Relaxed structures: BaLa on amorphous SiO2

The learned potential PET-MAD made the oxide and the electrode by melting and quenching. DFT then relaxed the atoms toward forces of 0.1 eV/Å.

A periodic stack of oxide and electrode (Ba12La12O68Si34), relaxed in r2SCAN:
126
Lattice="10.5 0 0 0 10.5 0 0 0 26.8343" pbc="T T T"
O 5.201 1.314 0.222
O 8.264 8.234 0.811
Si 9.68 7.446 0.928
O 3.132 0.137 1.241
Si 6.782 8.727 1.196
O 0.127 8.525 1.633
Si 5.807 1.162 1.713
O 9.895 6.082 1.821
O 6.613 10.258 1.808
O 6.357 7.596 2.248
O 6.439 2.592 2.265
O 1.019 0.22 2.484
O 1.996 5.872 2.52
O 4.185 4.221 2.591
Si 2.614 0.567 2.754
O 4.511 1.44 2.805
Si 0.443 5.508 2.947
Si 0.067 9.523 2.878
O 0.371 3.897 3.128
Si 5.085 2.996 3.155
Si 3.364 5.462 3.301
O 9.093 10.089 3.348
O 2.196 2.023 3.446
O 4.388 6.684 3.545
Si 5.912 7.193 3.713
O 3.15 9.947 3.851
Si 0.822 2.657 4.086
O 0.649 8.761 4.187
O 9.954 1.819 4.365
O 0.054 6.115 4.408
O 6.866 6.088 4.473
O 6.068 8.529 4.631
Si 9.006 0.54 4.688
O 5.314 3.255 4.72
O 2.898 5.043 4.776
O 7.457 0.928 5.093
Si 3.441 9.902 5.445
O 4.594 0.572 5.609
O 1.348 3.084 5.58
Si 0.523 9.182 5.737
O 9.75 10.197 5.901
Si 10.445 6.234 6.017
Si 6.155 0.782 6.109
Si 2.281 4.318 6.063
Si 7.243 5.933 6.061
Si 5.809 8.537 6.24
O 1.952 9.884 6.184
Si 5.273 3.52 6.326
O 4.157 8.621 6.266
O 8.856 5.848 6.385
O 0.222 7.781 6.535
O 6.398 4.668 6.664
O 1.168 5.363 6.727
O 3.699 3.795 6.836
O 6.609 7.253 6.853
O 6.454 9.879 6.914
O 5.991 2.17 6.978
Ba 2.798 8.045 9.073
Ba 7.768 3.166 9.252
Ba 8.151 8.091 9.375
Ba 2.677 2.736 9.63
La 5.453 0.442 11.657
La 5.394 4.164 12.08
La 5.398 7.55 12.207
La 9.568 2.642 12.385
Ba 1.673 5.877 12.548
La 1.934 9.971 12.679
La 8.308 5.899 12.882
La 8.464 9.61 12.891
La 3.113 2.25 14.022
La 6.946 2.247 14.559
La 5.24 9.78 14.908
La 10.175 1.135 15.045
La 10.093 4.247 15.717
Ba 5.227 5.407 15.877
Ba 1.745 8.016 16.256
Ba 8.505 8.127 16.781
Ba 1.983 1.752 18.025
Ba 8.117 1.916 18.439
Ba 5.167 9.707 18.693
Si 0.506 8.937 19.196
O 7.608 10.146 19.601
O 0.635 0.017 19.949
Ba 0.098 5.745 19.984
O 7.049 7.66 20.129
O 9.606 8.41 20.205
O 1.729 8.22 20.356
Si 8.099 8.945 20.509
O 5.46 5.482 20.773
O 2.877 5.94 20.821
O 4.497 7.961 20.808
Si 5.876 7.041 21.049
O 1.413 2.063 21.222
Si 2.915 7.564 21.168
Si 0.841 0.536 21.44
O 3.597 3.497 21.404
Si 4.073 5.037 21.5
O 7.87 9.166 22.128
Si 2.261 3.023 22.207
O 10.066 0.427 22.498
O 1.801 10.206 22.515
O 1.353 4.338 22.617
O 6.34 7.142 22.597
O 2.768 7.614 22.797
O 4.208 5.458 23.07
Si 7.194 8.32 23.322
O 2.634 2.277 23.58
Si 0.56 10.195 23.62
Si 3.413 6.612 23.909
O 10.316 5.961 23.986
Si 1.044 4.899 24.144
O 0.176 8.726 24.169
O 6.152 9.192 24.217
O 8.309 7.653 24.293
O 2.27 5.794 24.721
Si 9.86 7.393 24.661
O 0.814 0.774 24.819
Si 1.734 2.119 24.931
O 4.294 7.458 24.953
O 0.892 3.533 25.051
Si 5.049 8.837 25.358
O 3.959 10.031 25.575
O 2.764 1.879 26.144
O 10.107 7.161 26.236
Si 3.73 0.698 26.688
O 5.822 8.62 26.751
